Relaxed structures: Y3Ge5 on Ga2AsP(001)

The contact is strained to fit the semiconductor's face, in one or more orientations, and the learned potential PET-MAD chose the terminations. DFT then relaxed each cell, with the semiconductor's middle held.

A periodic cell with two interfaces (As31Ga54Ge40P29Y32), relaxed in r2SCAN:
186
Lattice="0 7.8615 0 -11.7912 0 0 -1.7734 0.0266 43.5563" pbc="T T T"
As -11.791 1.965 1.39
As -7.861 1.965 1.39
As -3.93 1.965 1.39
As -11.791 5.896 1.39
As -7.861 5.896 1.39
As -3.93 5.896 1.39
Ga -9.826 1.965 2.83
Ga -5.896 1.965 2.83
Ga -1.965 1.965 2.83
Ga -9.826 5.896 2.83
Ga -5.896 5.896 2.83
Ga -1.965 5.896 2.83
P -9.826 3.931 4.172
P -5.896 3.931 4.172
P -1.965 3.931 4.172
P -9.826 7.862 4.172
P -5.896 7.862 4.172
P -1.965 7.862 4.172
Ga -11.791 3.931 5.513
Ga -7.861 3.931 5.513
Ga -3.93 3.931 5.513
Ga -11.791 7.861 5.513
Ga -7.861 7.862 5.513
Ga -3.93 7.862 5.513
As -7.898 1.976 6.94
As -7.863 5.884 6.933
As -11.828 1.957 6.952
As -3.894 1.966 6.96
As -11.776 5.902 6.978
As -3.881 5.899 6.969
Ga -5.903 2.011 8.31
Ga -5.887 5.852 8.332
Ga -9.874 1.979 8.385
Ga -9.79 5.835 8.416
Ga -1.956 1.986 8.472
Ga -1.93 5.898 8.468
P -6.04 0.023 9.656
P -9.604 7.848 9.688
P -1.956 0.012 9.799
P -9.847 3.896 9.767
P -5.871 3.917 9.754
P -1.919 3.946 9.813
Ga -4.168 0.121 10.96
Ga -7.929 3.242 11.031
Ga -7.861 0.831 11.18
Ga -11.754 3.911 11.233
Ga -3.859 3.913 11.178
Ga -11.236 7.838 11.249
Y -6.719 5.892 11.693
Y -1.907 0.027 12.554
As -3.966 1.993 12.643
As -4.037 5.94 12.592
As -11.542 1.966 12.706
As -11.607 5.864 12.708
As -7.738 3.941 13.411
As -7.663 0.022 13.583
Y -9.549 5.901 14.846
Y -9.52 2.006 14.883
Y -5.819 2.001 14.902
Y -1.671 2.062 15.069
Y -5.779 5.925 15.075
Y -1.683 5.853 15.12
Ge -3.759 3.941 15.751
Ge -11.527 0.025 15.875
Ge -3.66 0.041 15.859
Ge -11.403 3.953 16.05
Ge -7.73 3.964 16.226
Ge -9.301 0.016 17.041
Ge -5.793 0.056 17.251
Ge -1.698 0.033 17.423
Ge -1.714 3.95 17.383
Ge -5.623 3.945 17.468
Ge -9.622 3.962 17.946
Y -3.695 1.99 18.428
Y -3.696 5.931 18.421
Y -11.591 1.941 18.543
Y -11.593 5.977 18.543
Y -7.579 1.985 18.606
Y -7.57 5.937 18.615
Ge -9.608 0.027 19.609
Ge -5.378 0.03 19.878
Ge -2.043 3.962 20.029
Ge -2.249 0.028 20.115
Ge -5.366 3.964 20.088
Ge -11.391 3.959 20.773
Ge -7.791 3.959 20.825
Ge -11.67 0.029 20.956
Ge -7.59 0.031 21.012
Y -9.624 1.98 22.195
Y -9.624 5.938 22.194
Y -5.833 1.992 22.281
Y -1.599 2.02 22.274
Y -5.836 5.928 22.29
Y -1.598 5.899 22.275
Ge -3.727 3.961 22.463
Ge -3.706 0.028 22.612
Ge -11.36 0.029 23.649
Ge -11.415 3.96 23.56
Ge -7.832 3.959 23.565
Ge -7.932 0.028 23.696
Ge -5.545 0.03 24.602
Ge -1.937 0.029 24.577
Ge -5.479 3.959 24.56
Ge -1.961 3.959 24.567
Ge -9.641 3.959 25.805
Ge -9.626 0.029 25.864
Y -11.796 2 25.924
Y -7.478 2.012 25.93
Y -3.743 1.99 25.904
Y -11.796 5.919 25.924
Y -7.478 5.906 25.931
Y -3.742 5.929 25.905
Ge -5.577 0.028 27.47
Ge -1.919 0.028 27.483
Ge -5.562 3.96 27.479
Ge -1.921 3.959 27.454
Ge -8.026 0.028 28.045
Ge -11.271 0.029 28.055
Ge -11.276 3.96 28.054
Ge -8.009 3.959 28.063
Y -9.632 2 29.579
Y -9.632 5.918 29.58
Y -5.803 1.997 29.674
Y -1.708 2.012 29.659
Y -5.803 5.921 29.676
Y -1.708 5.906 29.66
P -3.757 0.027 30.76
P -3.745 3.958 30.757
As -11.641 0.028 30.938
P -7.593 0.027 30.94
P -11.671 3.958 30.916
P -7.615 3.958 30.915
Ga -9.64 3.958 32.33
Ga -9.54 0.027 32.386
Ga -5.628 0.027 32.374
Ga -1.929 0.027 32.394
Ga -5.631 3.958 32.365
Ga -1.858 3.958 32.365
As -9.625 2.006 33.8
As -5.667 1.995 33.819
As -1.818 1.999 33.823
As -9.625 5.91 33.8
As -5.667 5.92 33.819
As -1.819 5.917 33.823
Ga -11.611 1.99 35.231
Ga -7.653 1.999 35.241
Ga -11.611 5.925 35.231
Ga -7.653 5.916 35.241
Ga -3.742 1.997 35.296
Ga -3.742 5.918 35.296
P -11.599 0.026 36.589
P -7.669 0.026 36.589
P -3.74 0.026 36.623
P -11.6 3.957 36.588
P -7.665 3.957 36.6
P -3.742 3.957 36.63
Ga -9.634 0.027 37.947
Ga -5.704 0.027 37.947
Ga -1.773 0.027 37.947
Ga -9.634 3.957 37.947
Ga -5.704 3.957 37.947
Ga -1.773 3.957 37.947
As -9.634 1.992 39.385
As -5.704 1.992 39.385
As -1.773 1.992 39.385
As -9.634 5.923 39.385
As -5.704 5.923 39.385
As -1.773 5.923 39.385
Ga -11.599 1.992 40.825
Ga -7.669 1.992 40.825
Ga -3.739 1.992 40.825
Ga -11.599 5.923 40.825
Ga -7.669 5.923 40.825
Ga -3.739 5.923 40.825
P -11.599 0.027 42.167
P -7.669 0.027 42.167
P -3.739 0.027 42.167
P -11.599 3.957 42.167
P -7.669 3.957 42.167
P -3.739 3.957 42.167
Ga -9.634 0.027 43.508
Ga -5.704 0.027 43.508
Ga -1.773 0.027 43.508
Ga -9.634 3.957 43.508
Ga -5.704 3.957 43.508
Ga -1.773 3.957 43.508

A periodic cell with two interfaces (As30Ga53Ge39P29Y30), relaxed in r2SCAN:
181
Lattice="7.8608 0 0 0 11.7922 0 1.9501 5.9052 41.9971" pbc="T T T"
As 3.93 1.965 1.39
As 7.861 1.965 1.39
As 3.93 5.896 1.39
As 7.861 5.896 1.39
As 3.93 9.827 1.39
As 7.861 9.827 1.39
Ga 1.965 1.965 2.83
Ga 5.896 1.965 2.83
Ga 1.965 5.896 2.83
Ga 5.896 5.896 2.83
Ga 1.965 9.827 2.83
Ga 5.896 9.827 2.83
P 1.965 3.931 4.172
P 5.896 3.931 4.172
P 1.965 7.862 4.172
P 5.896 7.862 4.172
P 1.965 11.792 4.172
P 5.896 11.792 4.172
Ga 3.93 3.931 5.513
Ga 7.861 3.931 5.513
Ga 3.93 7.862 5.513
Ga 7.861 7.862 5.513
Ga 3.93 11.792 5.513
Ga 7.861 11.792 5.513
As 3.931 5.895 6.935
As 7.862 5.895 6.943
As 3.931 9.838 6.945
As 3.931 1.956 6.951
As 7.862 1.966 6.971
As 7.862 9.827 6.968
Ga 1.98 1.972 8.403
Ga 5.883 1.972 8.403
Ga 1.97 5.898 8.368
Ga 5.892 5.898 8.367
Ga 1.982 9.827 8.397
Ga 5.88 9.827 8.397
P 1.996 3.949 9.717
P 5.87 3.949 9.717
P 1.999 7.852 9.706
P 5.865 7.852 9.706
P 1.966 11.793 9.762
P 5.901 11.793 9.761
Ga 7.863 3.929 10.993
Ga 7.862 7.885 10.97
Ga 3.933 4.007 11.114
Ga 3.932 7.788 11.107
Ga 3.933 11.791 11.096
Ga 7.863 11.797 11.118
As 7.864 5.925 12.453
As 3.935 2.016 12.633
As 7.865 2.036 12.633
As 3.933 9.771 12.63
As 7.863 9.761 12.636
As 3.934 5.896 12.826
Y 1.947 7.909 14.046
Y 5.922 7.908 14.044
Y 2.003 11.793 13.961
Y 5.865 11.793 13.961
Y 1.946 3.872 14.064
Y 5.923 3.869 14.065
Ge 7.864 5.877 15.139
Ge 3.934 10.189 15.616
Ge 7.866 10.327 15.611
Ge 7.864 13.27 15.609
Ge 3.933 13.396 15.621
Ge 3.935 4.055 16.274
Ge 3.934 7.734 16.274
Ge 7.865 7.969 16.422
Ge 7.865 3.819 16.463
Y 1.926 5.893 17.564
Y 5.944 5.892 17.562
Y 1.985 9.646 17.756
Y 5.884 9.646 17.754
Ge 3.935 11.782 17.782
Y 1.987 13.928 17.762
Y 5.882 13.928 17.762
Ge 7.864 11.79 17.881
Ge 3.936 4.248 19.045
Ge 3.934 7.573 19.025
Ge 7.866 4.261 19.191
Ge 7.863 7.509 19.199
Ge 7.863 9.942 19.94
Ge 3.934 9.975 19.991
Ge 3.935 13.637 19.986
Ge 7.864 13.621 19.951
Y 1.945 11.793 21.248
Y 2.01 3.818 21.342
Y 5.862 3.818 21.345
Y 5.924 11.791 21.256
Y 2.01 7.976 21.358
Y 5.855 7.977 21.357
Ge 7.864 5.898 21.564
Ge 3.934 5.877 22.058
Ge 7.868 9.888 22.532
Ge 7.867 13.714 22.543
Ge 3.927 10.027 22.603
Ge 3.938 13.599 22.553
Ge 7.868 4.117 23.66
Ge 7.873 7.706 23.679
Ge 3.929 7.809 23.737
Ge 3.943 4.005 23.793
Ge 7.864 11.849 24.208
Y 2 5.883 24.853
Y 5.881 5.896 24.858
Y 1.968 9.823 24.89
Y 5.899 9.814 24.864
Y 2.01 13.807 24.874
Y 5.871 13.808 24.892
Ge 3.911 11.744 25.994
Ge 7.882 3.988 26.197
Ge 7.91 7.567 26.232
Ge 3.913 8.233 26.306
Ge 7.903 13.205 26.92
Ge 7.851 10.046 27.042
Ge 3.936 5.75 27.103
Ge 3.929 14.064 27.056
Y 5.949 7.875 28.332
Y 5.794 11.754 28.312
Y 1.909 15.724 28.444
Y 5.971 15.708 28.392
Y 1.956 7.962 28.578
Y 2.028 11.684 28.557
P 4.059 9.764 29.17
P 7.854 5.904 29.442
P 7.819 9.833 29.419
P 3.92 5.886 29.51
Ge 3.912 13.748 29.535
P 7.868 13.777 29.485
Ga 5.704 9.824 30.86
Ga 5.943 13.727 30.945
Ga 5.973 5.921 30.967
Ga 1.902 13.68 31.048
Ga 1.821 5.977 31.088
As 1.95 8.155 32.086
As 1.943 11.518 32.098
As 5.878 7.898 32.331
As 5.894 11.757 32.33
As 1.936 15.718 32.339
As 5.903 15.719 32.339
Ga 7.954 7.898 33.65
Ga 3.806 11.796 33.64
Ga 3.801 7.875 33.651
Ga 7.959 11.765 33.658
Ga 3.914 15.731 33.76
Ga 7.854 15.737 33.796
P 3.909 5.927 35.046
P 3.907 9.837 35.033
P 3.911 13.742 35.045
P 7.85 13.73 35.05
P 7.851 5.945 35.051
P 7.855 9.831 35.054
Ga 1.95 5.905 36.387
Ga 5.88 5.905 36.387
Ga 1.95 9.836 36.387
Ga 5.88 9.836 36.387
Ga 1.95 13.767 36.387
Ga 5.88 13.767 36.387
As 1.95 7.871 37.826
As 5.88 7.871 37.826
As 1.95 11.801 37.826
As 5.88 11.801 37.826
As 1.95 15.732 37.826
As 5.88 15.732 37.826
Ga 3.915 7.871 39.266
Ga 7.846 7.871 39.266
Ga 3.915 11.801 39.266
Ga 7.846 11.801 39.266
Ga 3.915 15.732 39.266
Ga 7.846 15.732 39.266
P 3.915 5.905 40.608
P 7.846 5.905 40.608
P 3.915 9.836 40.608
P 7.846 9.836 40.608
P 3.915 13.767 40.608
P 7.846 13.767 40.608
Ga 1.95 5.905 41.949
Ga 5.88 5.905 41.949
Ga 1.95 9.836 41.949
Ga 5.88 9.836 41.949
Ga 1.95 13.767 41.949
Ga 5.88 13.767 41.949

A periodic cell with two interfaces (As19Ga36Ge20P20Y18), relaxed in r2SCAN:
113
Lattice="7.8608 0 0 0 7.8615 0 3.0246 -3.9158 40.0169" pbc="T T T"
As 3.93 1.965 1.39
As 7.861 1.965 1.39
As 3.93 5.896 1.39
As 7.861 5.896 1.39
Ga 1.965 1.965 2.83
Ga 5.896 1.965 2.83
Ga 1.965 5.896 2.83
Ga 5.896 5.896 2.83
P 1.965 0 4.172
P 5.896 0 4.172
P 1.965 3.931 4.172
P 5.896 3.931 4.172
Ga 3.93 0 5.513
Ga 7.861 0 5.513
Ga 3.93 3.931 5.513
Ga 7.861 3.931 5.513
As 3.915 5.896 6.91
As 7.886 5.901 6.941
As 3.919 1.969 6.987
As 7.846 1.957 6.955
Ga 5.877 5.995 8.314
Ga 1.922 1.954 8.44
Ga 5.905 1.952 8.444
Ga 1.998 5.86 8.405
P 5.929 4.036 9.597
P 2 -0.052 9.729
P 5.906 -0.015 9.803
P 1.895 3.912 9.83
Ga 7.95 -0.588 11.01
Ga 4.073 3.921 10.971
Ga 7.667 4.745 11.047
Ga 3.896 -0.049 11.189
As 4.402 1.989 12.493
As 3.672 5.733 12.633
Y 1.792 3.008 12.752
As 8.557 0.376 13.204
Ge 6.863 3.681 13.155
Y 6.197 -1.143 13.665
Y 4.726 3.588 14.981
Y 2.333 -1.312 15.084
Ge 7.679 4.806 15.266
Y 7.52 1.657 15.484
Ge 4.663 0.649 15.614
Ge 1.922 3.505 15.668
Ge 7.948 -0.849 16.915
Ge 5.422 2.2 17.596
Ge 3.419 4.435 17.569
Y 2.574 1.502 17.82
Y 5.215 -0.983 17.989
Y 8.043 4.163 18.101
Ge 2.152 -1.393 18.321
Ge 7.519 1.171 18.471
Ge 5.633 4.537 19.67
Ge 3.132 0.024 20.329
Ge 8.972 2.099 20.381
Y 8.102 -0.816 20.625
Y 5.641 1.78 20.697
Y 2.851 4.624 20.681
Ge 5.183 -1.206 21.04
Ge 7.728 4.161 21.094
Ge 3.362 2.325 22.482
Y 5.664 4.592 23.046
Y 3.311 -0.55 23.208
Ge 6.472 -0.336 23.241
Y 8.373 2.254 23.215
Ge 8.615 5.497 23.315
Ge 5.407 1.784 23.93
Ge 2.868 4.336 23.963
Ge 8.995 0.098 25.119
Y 3.21 2.071 25.894
Y 7.046 -1.951 26.102
Y 2.991 -2.021 26.438
Y 6.927 1.923 26.4
P 8.844 3.905 27.201
P 5.068 3.983 27.227
P 4.971 -0.009 27.295
P 8.908 -0.039 27.5
Ga 3.005 3.914 28.749
Ga 6.971 3.989 28.793
Ga 3.107 0.045 28.859
Ga 6.816 -0.03 28.883
As 3.031 -1.972 30.248
As 6.941 2.001 30.243
As 6.949 -1.973 30.307
As 3.033 2.011 30.265
Ga 4.969 -1.959 31.729
Ga 8.944 -1.946 31.716
Ga 4.997 2 31.719
Ga 8.91 1.98 31.697
P 4.987 0.021 33.053
P 8.921 0.02 33.055
P 4.989 3.948 33.073
P 8.92 3.943 33.052
Ga 3.025 0.015 34.407
Ga 6.955 0.015 34.407
Ga 3.025 3.946 34.407
Ga 6.955 3.946 34.407
As 3.025 -1.95 35.846
As 6.955 -1.95 35.846
As 3.025 1.98 35.846
As 6.955 1.98 35.846
Ga 4.99 -1.95 37.286
Ga 8.92 -1.95 37.286
Ga 4.99 1.98 37.286
Ga 8.92 1.98 37.286
P 4.99 0.015 38.627
P 8.92 0.015 38.627
P 4.99 3.946 38.627
P 8.92 3.946 38.627
Ga 3.025 0.015 39.968
Ga 6.955 0.015 39.968
Ga 3.025 3.946 39.968
Ga 6.955 3.946 39.968
